Relaxed structures from a DFT study of RuCp2 adsorbed on hydroxylated rutile SnO2(110), with 4.7 terminal OH and 4.7 bridging OH per nm²

They can include metastable forms and reference structures, such as a clean host or a free molecule. Learned potentials proposed many of the starting structures, and made any amorphous part.

A slab (C10H34O108RuSn48), relaxed in r2SCAN+rVV10 with the first 90 atoms held:
201
Lattice="11.7086 0 0 4.0184 10.9974 0 0 0 36" pbc="T T F"
H 0.828 0.143 5.003
H 3.453 1.976 5.006
H 6.062 3.806 5
H 8.692 5.643 5.003
H 11.317 7.475 5.007
H 13.927 9.304 5.001
O 2.922 1.295 5.444
O 5.537 3.125 5.444
O 8.164 4.962 5.444
O 10.786 6.794 5.445
O 13.402 8.622 5.445
O 4.319 10.459 5.444
H 6.565 1.755 5.693
H 9.187 3.588 5.692
H 11.807 5.422 5.694
H 2.718 7.256 5.695
H 5.341 9.089 5.694
H 7.963 10.921 5.693
O 7.095 1.01 6.107
O 9.716 2.843 6.107
O 12.337 4.676 6.109
O 3.249 6.51 6.108
O 5.871 8.343 6.108
O 8.492 10.176 6.108
O 9.669 0.12 7.24
O 12.29 1.953 7.241
O 3.202 3.786 7.242
O 5.824 5.619 7.24
O 8.445 7.452 7.241
O 11.066 9.284 7.242
Sn 2.659 1.777 7.392
Sn 5.279 3.61 7.392
Sn 7.901 5.443 7.391
Sn 10.522 7.275 7.392
Sn 13.143 9.109 7.392
Sn 4.056 10.942 7.392
Sn 8.5 1.793 7.465
Sn 11.122 3.626 7.466
Sn 2.034 5.459 7.466
Sn 4.655 7.292 7.465
Sn 7.277 9.125 7.465
Sn 9.898 10.958 7.466
O 4.719 1.633 7.638
O 7.339 3.466 7.635
O 9.961 5.299 7.638
O 12.582 7.132 7.638
O 3.494 8.965 7.635
O 6.116 10.798 7.637
O 7.262 0.776 8.745
O 9.883 2.609 8.745
O 12.504 4.442 8.746
O 3.417 6.274 8.745
O 6.038 8.107 8.745
O 8.659 9.94 8.746
O 11.658 0.071 9.449
O 2.571 1.904 9.449
O 5.192 3.738 9.449
O 7.813 5.571 9.449
O 10.434 7.403 9.45
O 13.056 9.236 9.45
Sn 1.314 0.911 10.747
O 5.114 1.058 10.712
Sn 3.936 2.744 10.747
O 7.735 2.891 10.712
Sn 6.556 4.577 10.747
O 10.356 4.724 10.713
Sn 9.178 6.41 10.747
O 12.977 6.557 10.713
Sn 11.799 8.243 10.747
O 3.89 8.39 10.713
Sn 14.42 10.076 10.748
O 6.511 10.223 10.714
Sn 7.173 0.904 10.802
Sn 9.794 2.737 10.802
Sn 12.415 4.57 10.802
Sn 3.328 6.403 10.802
Sn 5.949 8.236 10.802
Sn 8.57 10.069 10.803
O 9.226 0.759 10.857
O 11.847 2.592 10.857
O 2.76 4.425 10.857
O 5.381 6.258 10.858
O 8.002 8.091 10.858
O 10.623 9.924 10.857
O 2.657 1.782 12.054
O 5.278 3.615 12.054
O 7.899 5.448 12.054
O 10.52 7.28 12.055
O 13.141 9.114 12.055
O 4.054 10.947 12.054
O 7.123 0.977 12.849
O 9.745 2.809 12.85
O 3.277 6.475 12.85
O 5.899 8.309 12.849
O 8.52 10.142 12.85
O 12.366 4.642 12.85
O 9.641 0.166 14.047
O 12.263 1.999 14.044
O 3.176 3.831 14.046
O 5.798 5.665 14.047
O 8.419 7.497 14.047
O 11.038 9.329 14.047
Sn 11.695 0.02 14.097
Sn 2.607 1.853 14.096
Sn 5.229 3.687 14.098
Sn 7.851 5.519 14.1
Sn 10.471 7.351 14.102
Sn 13.091 9.184 14.099
Sn 5.845 0.013 14.155
O 4.666 1.7 14.195
Sn 8.467 1.847 14.156
O 7.288 3.533 14.192
Sn 11.088 3.679 14.156
O 9.91 5.365 14.195
Sn 13.708 5.512 14.156
O 12.53 7.197 14.195
Sn 4.621 7.346 14.155
O 3.442 9.031 14.193
Sn 7.242 9.178 14.155
O 6.064 10.864 14.194
O 7.211 0.849 15.453
O 9.833 2.687 15.458
O 12.453 4.515 15.459
O 3.366 6.348 15.454
O 5.988 8.183 15.454
O 8.608 10.015 15.456
O 11.605 0.152 16.153
O 2.516 1.983 16.153
O 5.141 3.815 16.154
O 7.766 5.645 16.16
O 10.382 7.477 16.163
O 13 9.311 16.157
O 5.065 1.119 17.269
O 7.679 2.953 17.261
O 10.31 4.788 17.288
O 12.928 6.62 17.268
O 3.84 8.455 17.257
O 6.463 10.286 17.27
Sn 1.281 0.96 17.429
Sn 3.906 2.791 17.424
Sn 6.524 4.629 17.436
Sn 9.144 6.461 17.444
Sn 11.767 8.292 17.44
Sn 14.385 10.126 17.43
Sn 7.125 0.976 17.508
Sn 9.74 2.813 17.514
Sn 12.367 4.644 17.517
Sn 3.279 6.479 17.509
Sn 5.899 8.31 17.511
Sn 8.522 10.141 17.513
O 9.201 0.802 17.662
O 11.82 2.634 17.69
O 2.739 4.466 17.672
O 5.356 6.302 17.662
O 7.975 8.134 17.674
O 10.598 9.966 17.67
O 2.688 1.743 18.784
O 5.305 3.576 18.792
O 7.929 5.407 18.799
O 10.55 7.244 18.803
O 13.173 9.078 18.794
O 4.088 10.9 18.784
H 3.211 1 19.21
H 5.834 2.835 19.21
H 8.456 4.655 19.209
H 11.075 6.503 19.225
H 13.71 8.335 19.206
H 4.616 10.147 19.194
O 6.869 1.458 19.461
O 9.442 3.27 19.464
O 12.159 5.162 19.465
O 3.044 6.989 19.455
O 5.624 8.793 19.462
O 8.261 10.627 19.467
H 6.36 0.764 19.903
H 8.879 2.592 19.868
H 2.543 6.306 19.923
H 5.075 8.116 19.886
H 7.74 9.94 19.906
H 11.813 4.441 20.008
H 2.747 4.029 20.17
H 11.51 1.914 20.34
C 2.904 3.92 21.231
C 11.698 1.774 21.392
H 4.243 2.128 21.355
H 5.37 10.992 21.437
C 3.693 2.91 21.859
C 0.805 0.757 21.974
H 13.402 5.594 22.103
H 10.485 3.403 22.329
C 2.343 4.745 22.256
C 11.153 2.563 22.451
Ru 1.623 2.705 22.501
C 3.621 3.108 23.273
C 0.763 0.915 23.394
C 2.788 4.243 23.518
C 11.631 2.033 23.689
H 4.111 2.507 24.023
H 1.274 0.298 24.116
H 2.538 4.649 24.485
H 11.397 2.408 24.673

A slab (C10H34O108RuSn48), relaxed in r2SCAN+rVV10 with the first 90 atoms held:
201
Lattice="11.7086 0 0 4.0184 10.9974 0 0 0 36" pbc="T T F"
H 0.828 0.143 5.003
H 3.453 1.976 5.006
H 6.062 3.806 5
H 8.692 5.643 5.003
H 11.317 7.475 5.007
H 13.927 9.304 5.001
O 2.922 1.295 5.444
O 5.537 3.125 5.444
O 8.164 4.962 5.444
O 10.786 6.794 5.445
O 13.402 8.622 5.445
O 4.319 10.459 5.444
H 6.565 1.755 5.693
H 9.187 3.588 5.692
H 11.807 5.422 5.694
H 2.718 7.256 5.695
H 5.341 9.089 5.694
H 7.963 10.921 5.693
O 7.095 1.01 6.107
O 9.716 2.843 6.107
O 12.337 4.676 6.109
O 3.249 6.51 6.108
O 5.871 8.343 6.108
O 8.492 10.176 6.108
O 9.669 0.12 7.24
O 12.29 1.953 7.241
O 3.202 3.786 7.242
O 5.824 5.619 7.24
O 8.445 7.452 7.241
O 11.066 9.284 7.242
Sn 2.659 1.777 7.392
Sn 5.279 3.61 7.392
Sn 7.901 5.443 7.391
Sn 10.522 7.275 7.392
Sn 13.143 9.109 7.392
Sn 4.056 10.942 7.392
Sn 8.5 1.793 7.465
Sn 11.122 3.626 7.466
Sn 2.034 5.459 7.466
Sn 4.655 7.292 7.465
Sn 7.277 9.125 7.465
Sn 9.898 10.958 7.466
O 4.719 1.633 7.638
O 7.339 3.466 7.635
O 9.961 5.299 7.638
O 12.582 7.132 7.638
O 3.494 8.965 7.635
O 6.116 10.798 7.637
O 7.262 0.776 8.745
O 9.883 2.609 8.745
O 12.504 4.442 8.746
O 3.417 6.274 8.745
O 6.038 8.107 8.745
O 8.659 9.94 8.746
O 11.658 0.071 9.449
O 2.571 1.904 9.449
O 5.192 3.738 9.449
O 7.813 5.571 9.449
O 10.434 7.403 9.45
O 13.056 9.236 9.45
Sn 1.314 0.911 10.747
O 5.114 1.058 10.712
Sn 3.936 2.744 10.747
O 7.735 2.891 10.712
Sn 6.556 4.577 10.747
O 10.356 4.724 10.713
Sn 9.178 6.41 10.747
O 12.977 6.557 10.713
Sn 11.799 8.243 10.747
O 3.89 8.39 10.713
Sn 14.42 10.076 10.748
O 6.511 10.223 10.714
Sn 7.173 0.904 10.802
Sn 9.794 2.737 10.802
Sn 12.415 4.57 10.802
Sn 3.328 6.403 10.802
Sn 5.949 8.236 10.802
Sn 8.57 10.069 10.803
O 9.226 0.759 10.857
O 11.847 2.592 10.857
O 2.76 4.425 10.857
O 5.381 6.258 10.858
O 8.002 8.091 10.858
O 10.623 9.924 10.857
O 2.657 1.782 12.054
O 5.278 3.615 12.054
O 7.899 5.448 12.054
O 10.52 7.28 12.055
O 13.141 9.114 12.055
O 4.054 10.947 12.054
O 7.123 0.977 12.849
O 9.743 2.809 12.848
O 12.365 4.642 12.848
O 3.277 6.475 12.849
O 5.899 8.308 12.849
O 8.52 10.14 12.849
O 9.641 0.165 14.044
O 12.262 1.997 14.046
O 3.176 3.832 14.045
O 5.796 5.662 14.043
O 8.417 7.497 14.046
O 11.041 9.33 14.046
Sn 11.694 0.019 14.101
Sn 2.607 1.853 14.098
Sn 5.229 3.685 14.099
Sn 7.849 5.518 14.098
Sn 10.471 7.352 14.098
Sn 13.093 9.184 14.101
Sn 5.845 0.013 14.154
O 4.666 1.699 14.193
Sn 8.466 1.845 14.156
O 7.287 3.531 14.193
Sn 11.086 3.678 14.153
O 9.908 5.365 14.193
Sn 13.709 5.512 14.155
O 12.53 7.198 14.191
Sn 4.622 7.344 14.153
O 3.443 9.03 14.194
Sn 7.241 9.178 14.159
O 6.063 10.863 14.19
O 12.454 4.513 15.45
O 7.211 0.849 15.455
O 9.831 2.683 15.455
O 3.368 6.352 15.457
O 5.985 8.176 15.455
O 8.612 10.014 15.452
O 11.601 0.144 16.159
O 2.519 1.983 16.154
O 5.139 3.816 16.158
O 7.758 5.645 16.153
O 10.383 7.481 16.155
O 13.008 9.311 16.161
O 6.458 10.287 17.233
O 5.064 1.122 17.27
O 7.684 2.952 17.268
O 10.307 4.786 17.264
O 12.919 6.618 17.251
O 3.845 8.452 17.296
Sn 1.282 0.961 17.43
Sn 3.901 2.793 17.436
Sn 6.525 4.625 17.434
Sn 9.147 6.458 17.427
Sn 11.764 8.294 17.436
Sn 14.387 10.126 17.446
Sn 7.122 0.976 17.512
Sn 9.744 2.809 17.512
Sn 12.365 4.641 17.504
Sn 3.273 6.475 17.512
Sn 5.902 8.309 17.513
Sn 8.516 10.142 17.508
O 9.2 0.8 17.67
O 11.821 2.634 17.662
O 2.732 4.465 17.659
O 5.355 6.302 17.692
O 7.979 8.129 17.656
O 10.594 9.966 17.671
O 2.688 1.739 18.793
O 5.306 3.58 18.797
O 7.934 5.41 18.785
O 10.547 7.241 18.795
O 13.173 9.066 18.801
O 4.088 10.913 18.799
H 3.223 0.986 19.195
H 5.836 2.837 19.214
H 8.46 4.668 19.21
H 11.078 6.495 19.204
H 13.698 8.3 19.193
H 4.635 10.174 19.206
O 5.732 8.893 19.442
O 6.865 1.464 19.461
O 9.486 3.299 19.46
O 12.112 5.124 19.457
O 2.952 6.925 19.455
O 8.218 10.602 19.456
H 7.599 9.948 19.821
H 6.355 0.779 19.914
H 8.957 2.621 19.904
H 11.582 4.444 19.896
H 2.38 6.251 19.851
H 5.429 8.232 20.087
H 5.445 5.953 20.288
H 7.7 7.268 21.003
H 3.428 8.946 21.108
C 5.871 6.004 21.279
C 7.061 6.699 21.662
H 5.671 10.275 21.831
C 3.876 8.96 22.09
C 5.341 5.362 22.439
H 4.449 4.756 22.473
C 5.062 9.658 22.475
Ru 5.364 7.515 22.774
C 7.265 6.485 23.059
C 3.375 8.274 23.238
H 14.198 7.659 23.27
C 6.203 5.658 23.54
H 8.08 6.876 23.648
C 5.293 9.405 23.861
C 4.249 8.55 24.333
H 6.11 9.792 24.449
H 6.076 5.315 24.554
H 4.141 8.178 25.34

A slab (C10H34O108RuSn48), relaxed in r2SCAN+rVV10 with the first 90 atoms held:
201
Lattice="11.7086 0 0 4.0184 10.9974 0 0 0 36" pbc="T T F"
H 0.828 0.143 5.003
H 3.453 1.976 5.006
H 6.062 3.806 5
H 8.692 5.643 5.003
H 11.317 7.475 5.007
H 13.927 9.304 5.001
O 2.922 1.295 5.444
O 5.537 3.125 5.444
O 8.164 4.962 5.444
O 10.786 6.794 5.445
O 13.402 8.622 5.445
O 4.319 10.459 5.444
H 6.565 1.755 5.693
H 9.187 3.588 5.692
H 11.807 5.422 5.694
H 2.718 7.256 5.695
H 5.341 9.089 5.694
H 7.963 10.921 5.693
O 7.095 1.01 6.107
O 9.716 2.843 6.107
O 12.337 4.676 6.109
O 3.249 6.51 6.108
O 5.871 8.343 6.108
O 8.492 10.176 6.108
O 9.669 0.12 7.24
O 12.29 1.953 7.241
O 3.202 3.786 7.242
O 5.824 5.619 7.24
O 8.445 7.452 7.241
O 11.066 9.284 7.242
Sn 2.659 1.777 7.392
Sn 5.279 3.61 7.392
Sn 7.901 5.443 7.391
Sn 10.522 7.275 7.392
Sn 13.143 9.109 7.392
Sn 4.056 10.942 7.392
Sn 8.5 1.793 7.465
Sn 11.122 3.626 7.466
Sn 2.034 5.459 7.466
Sn 4.655 7.292 7.465
Sn 7.277 9.125 7.465
Sn 9.898 10.958 7.466
O 4.719 1.633 7.638
O 7.339 3.466 7.635
O 9.961 5.299 7.638
O 12.582 7.132 7.638
O 3.494 8.965 7.635
O 6.116 10.798 7.637
O 7.262 0.776 8.745
O 9.883 2.609 8.745
O 12.504 4.442 8.746
O 3.417 6.274 8.745
O 6.038 8.107 8.745
O 8.659 9.94 8.746
O 11.658 0.071 9.449
O 2.571 1.904 9.449
O 5.192 3.738 9.449
O 7.813 5.571 9.449
O 10.434 7.403 9.45
O 13.056 9.236 9.45
Sn 1.314 0.911 10.747
O 5.114 1.058 10.712
Sn 3.936 2.744 10.747
O 7.735 2.891 10.712
Sn 6.556 4.577 10.747
O 10.356 4.724 10.713
Sn 9.178 6.41 10.747
O 12.977 6.557 10.713
Sn 11.799 8.243 10.747
O 3.89 8.39 10.713
Sn 14.42 10.076 10.748
O 6.511 10.223 10.714
Sn 7.173 0.904 10.802
Sn 9.794 2.737 10.802
Sn 12.415 4.57 10.802
Sn 3.328 6.403 10.802
Sn 5.949 8.236 10.802
Sn 8.57 10.069 10.803
O 9.226 0.759 10.857
O 11.847 2.592 10.857
O 2.76 4.425 10.857
O 5.381 6.258 10.858
O 8.002 8.091 10.858
O 10.623 9.924 10.857
O 2.657 1.782 12.054
O 5.278 3.615 12.054
O 7.899 5.448 12.054
O 10.52 7.28 12.055
O 13.141 9.114 12.055
O 4.054 10.947 12.054
O 7.122 0.977 12.849
O 9.743 2.81 12.848
O 12.366 4.643 12.848
O 3.278 6.475 12.85
O 5.899 8.307 12.85
O 8.52 10.14 12.85
O 9.641 0.165 14.045
O 12.262 1.998 14.046
O 3.176 3.832 14.047
O 5.796 5.662 14.046
O 8.418 7.496 14.048
O 11.04 9.33 14.047
Sn 11.694 0.019 14.1
Sn 2.607 1.853 14.099
Sn 5.228 3.685 14.099
Sn 7.849 5.519 14.097
Sn 10.471 7.352 14.099
Sn 13.093 9.184 14.102
Sn 5.845 0.013 14.155
O 4.666 1.699 14.193
Sn 8.465 1.845 14.154
O 7.287 3.532 14.195
Sn 11.087 3.679 14.153
O 9.908 5.365 14.194
Sn 13.709 5.513 14.156
O 12.53 7.198 14.193
Sn 4.621 7.344 14.156
O 3.443 9.03 14.194
Sn 7.241 9.178 14.157
O 6.063 10.863 14.191
O 7.21 0.853 15.456
O 9.829 2.684 15.453
O 12.452 4.517 15.451
O 3.367 6.352 15.459
O 5.986 8.179 15.457
O 8.611 10.013 15.454
O 11.602 0.144 16.158
O 2.519 1.981 16.155
O 5.14 3.812 16.158
O 7.76 5.644 16.155
O 10.385 7.48 16.157
O 13.007 9.311 16.162
O 6.461 10.288 17.243
O 5.063 1.122 17.269
O 7.685 2.953 17.284
O 10.305 4.786 17.267
O 12.921 6.618 17.262
O 3.843 8.452 17.287
Sn 1.281 0.96 17.432
Sn 3.899 2.793 17.436
Sn 6.523 4.626 17.43
Sn 9.147 6.459 17.427
Sn 11.766 8.293 17.439
Sn 14.387 10.126 17.445
Sn 7.122 0.975 17.513
Sn 9.748 2.807 17.507
Sn 12.366 4.642 17.505
Sn 3.276 6.477 17.518
Sn 5.899 8.313 17.514
Sn 8.518 10.141 17.509
O 9.197 0.802 17.672
O 11.824 2.635 17.655
O 2.733 4.466 17.661
O 5.358 6.303 17.687
O 7.977 8.129 17.665
O 10.595 9.965 17.668
O 2.687 1.741 18.794
O 5.305 3.584 18.799
O 7.93 5.41 18.789
O 10.544 7.239 18.799
O 13.171 9.07 18.8
O 4.082 10.918 18.796
H 3.22 0.992 19.202
H 5.83 2.837 19.213
H 8.446 4.673 19.225
H 11.074 6.493 19.208
H 13.699 8.318 19.211
H 4.617 10.176 19.215
O 5.692 8.884 19.446
O 6.841 1.437 19.467
O 9.519 3.284 19.462
O 12.105 5.114 19.46
O 2.974 6.924 19.465
O 8.243 10.61 19.46
H 6.295 0.752 19.882
H 9.043 2.579 19.921
H 11.571 4.425 19.883
H 2.399 6.251 19.859
H 7.653 9.952 19.859
H 5.369 8.176 20.022
H 5.645 5.727 20.365
H 7.938 7.111 20.759
C 5.943 6.229 21.273
H 7.301 2.721 21.443
C 7.157 6.959 21.487
H 9.575 4.113 21.876
C 7.584 3.213 22.363
C 5.182 6.277 22.483
C 8.789 3.947 22.597
H 4.215 5.823 22.638
C 7.142 7.454 22.827
Ru 7.082 5.274 22.856
H 7.917 8.043 23.292
C 5.924 7.029 23.443
C 6.816 3.232 23.568
H 5.855 2.764 23.713
C 8.763 4.42 23.945
H 9.53 5.006 24.426
C 7.544 3.978 24.546
H 5.618 7.243 24.456
H 7.229 4.171 25.559
